Relaxed surfaces of Co2Al5 (P63/mmc)

Miller indices refer to the conventional cell with roughly a = 7.7 Å, c = 7.5 Å. A slab's termination, or an adsorbate's site, needn't be the most stable one. Unless it was free, the lattice is the bulk crystal's, which may come from another functional.

A (11-20) slab (40 Al and 16 Co atoms), relaxed in RPBE with the first 16 atoms held:
56
Lattice="7.6434 0 0 0 13.3871 0 0 0 22.6551" pbc="T T F"
Co 5.733 5.84 10.875
Co 1.911 7.548 10.875
Al 4.279 1.301 11.006
Al 7.186 1.301 11.006
Al 1.911 3.132 10.955
Al 5.733 10.255 10.955
Al 0.458 12.086 11.006
Al 3.364 12.086 11.006
Al 0.458 5.392 11.649
Al 3.364 5.392 11.649
Al 4.279 7.995 11.649
Al 7.186 7.995 11.649
Al 5.733 3.562 11.7
Al 1.911 9.825 11.7
Co 1.911 0.854 11.781
Co 5.733 12.533 11.781
Co 1.911 0.738 7.262
Co 5.733 12.649 7.262
Al 4.204 1.332 7.726
Al 7.261 1.332 7.726
Al 0.382 12.056 7.726
Al 3.439 12.056 7.726
Al 1.911 3.048 7.956
Al 5.733 10.339 7.956
Co 5.733 2.186 9.302
Al 4.252 4.042 9.307
Al 7.213 4.042 9.307
Al 0 6.694 9.309
Al 3.822 6.694 9.309
Al 0.43 9.345 9.307
Al 3.392 9.345 9.307
Co 1.911 11.202 9.302
Al 1.911 0.406 9.491
Co 1.911 4.954 9.454
Co 5.733 8.433 9.454
Al 5.733 12.981 9.491
Co 5.733 1.739 13.201
Al 5.733 6.287 13.165
Al 1.911 7.1 13.165
Co 1.911 11.648 13.201
Al 0 0 13.346
Al 3.822 0 13.346
Al 0.43 2.652 13.348
Al 3.392 2.652 13.348
Al 4.252 10.735 13.348
Al 7.213 10.735 13.348
Co 1.911 4.508 13.353
Co 5.733 8.879 13.353
Al 5.733 3.645 14.699
Al 1.911 9.742 14.699
Al 0.382 5.362 14.929
Al 3.439 5.362 14.929
Al 4.204 8.025 14.929
Al 7.261 8.025 14.929
Co 5.733 5.955 15.394
Co 1.911 7.432 15.394

A (11-20) slab with H added as an adsorbate (40 Al, 16 Co and 1 H atoms), relaxed in RPBE with the first 36 atoms held:
57
Lattice="7.6434 0 0 0 13.3871 0 0 0 22.6551" pbc="T T F"
Co 1.911 0.738 6.012
Co 5.733 12.649 6.012
Al 4.204 1.332 6.476
Al 7.261 1.332 6.476
Al 0.382 12.056 6.476
Al 3.439 12.056 6.476
Al 1.911 3.048 6.706
Al 5.733 10.339 6.706
Co 5.733 2.186 8.052
Al 4.252 4.042 8.057
Al 7.213 4.042 8.057
Al 0 6.694 8.059
Al 3.822 6.694 8.059
Al 0.43 9.345 8.057
Al 3.392 9.345 8.057
Co 1.911 11.202 8.052
Al 1.911 0.406 8.241
Co 1.911 4.954 8.204
Co 5.733 8.433 8.204
Al 5.733 12.981 8.241
Co 5.733 5.84 9.625
Co 1.911 7.548 9.625
Al 1.911 3.132 9.705
Al 5.733 10.255 9.705
Al 4.279 1.301 9.756
Al 7.186 1.301 9.756
Al 0.458 12.086 9.756
Al 3.364 12.086 9.756
Al 5.733 3.562 10.45
Al 0.458 5.392 10.399
Al 3.364 5.392 10.399
Al 4.279 7.995 10.399
Al 7.186 7.995 10.399
Al 1.911 9.825 10.45
Co 1.911 0.854 10.531
Co 5.733 12.533 10.531
Al 5.737 6.295 11.914
Al 1.906 7.095 11.91
Co 5.731 1.736 11.953
Co 1.907 11.637 11.954
Al 3.397 2.647 12.102
Al 0.422 2.651 12.108
Co 1.911 4.497 12.094
Co 5.742 8.883 12.092
Al 4.242 10.716 12.102
Al 7.214 10.728 12.097
Al 3.826 13.378 12.096
Al 7.641 13.382 12.094
Al 5.732 3.648 13.458
Al 1.886 9.73 13.471
Al 3.453 5.363 13.645
Al 0.373 5.354 13.651
Al 4.207 8.025 13.661
Al 7.214 7.987 13.746
Co 1.918 7.427 14.131
Co 5.728 6.009 14.162
H 6.091 7.188 15.192

A (11-20) slab with H added as an adsorbate (40 Al, 16 Co and 1 H atoms), relaxed in RPBE with the first 36 atoms held:
57
Lattice="7.6434 0 0 0 13.3871 0 0 0 22.6551" pbc="T T F"
Co 1.911 0.738 6.012
Co 5.733 12.649 6.012
Al 4.204 1.332 6.476
Al 7.261 1.332 6.476
Al 0.382 12.056 6.476
Al 3.439 12.056 6.476
Al 1.911 3.048 6.706
Al 5.733 10.339 6.706
Co 5.733 2.186 8.052
Al 4.252 4.042 8.057
Al 7.213 4.042 8.057
Al 0 6.694 8.059
Al 3.822 6.694 8.059
Al 0.43 9.345 8.057
Al 3.392 9.345 8.057
Co 1.911 11.202 8.052
Al 1.911 0.406 8.241
Co 1.911 4.954 8.204
Co 5.733 8.433 8.204
Al 5.733 12.981 8.241
Co 5.733 5.84 9.625
Co 1.911 7.548 9.625
Al 1.911 3.132 9.705
Al 5.733 10.255 9.705
Al 4.279 1.301 9.756
Al 7.186 1.301 9.756
Al 0.458 12.086 9.756
Al 3.364 12.086 9.756
Al 5.733 3.562 10.45
Al 0.458 5.392 10.399
Al 3.364 5.392 10.399
Al 4.279 7.995 10.399
Al 7.186 7.995 10.399
Al 1.911 9.825 10.45
Co 1.911 0.854 10.531
Co 5.733 12.533 10.531
Al 5.733 6.298 11.918
Al 1.911 7.109 11.913
Al 0.452 2.687 12.039
Al 3.37 2.687 12.039
Co 1.911 11.649 11.955
Al 3.829 0.001 12.091
Al 7.636 0.001 12.091
Co 5.733 1.748 12.088
Co 1.911 4.553 12.141
Co 5.733 8.891 12.091
Al 4.244 10.734 12.1
Al 7.221 10.734 12.1
Al 5.733 3.685 13.449
Al 1.911 9.743 13.458
H 5.733 1.724 13.654
Al 0.375 5.374 13.711
Al 3.447 5.374 13.711
Al 4.213 8.033 13.682
Al 7.252 8.033 13.682
Co 1.911 7.425 14.141
Co 5.733 5.965 14.154
